Relaxed surfaces of MgZr2Li2N4 (R-3m)

Miller indices refer to the conventional cell with roughly a = 3.2 Å, c = 31.6 Å. A slab's termination, or an adsorbate's site, needn't be the most stable one. Unless it was free, the lattice is the bulk crystal's, which may come from another functional.

A (0001) slab (2 Li, 1 Mg, 4 N and 2 Zr atoms), relaxed in r2SCAN:
9
Lattice="3.2445 0 0 -1.6223 2.8098 0 0 0 24.2968" pbc="T T F"
Li 0 0 7.502
N 0 1.873 8.376
Zr 1.622 0.937 9.594
N 0 0 10.808
Mg 0 1.873 12.148
N 1.622 0.937 13.489
Zr 0 0 14.703
N 0 1.873 15.921
Li 1.622 0.937 16.795
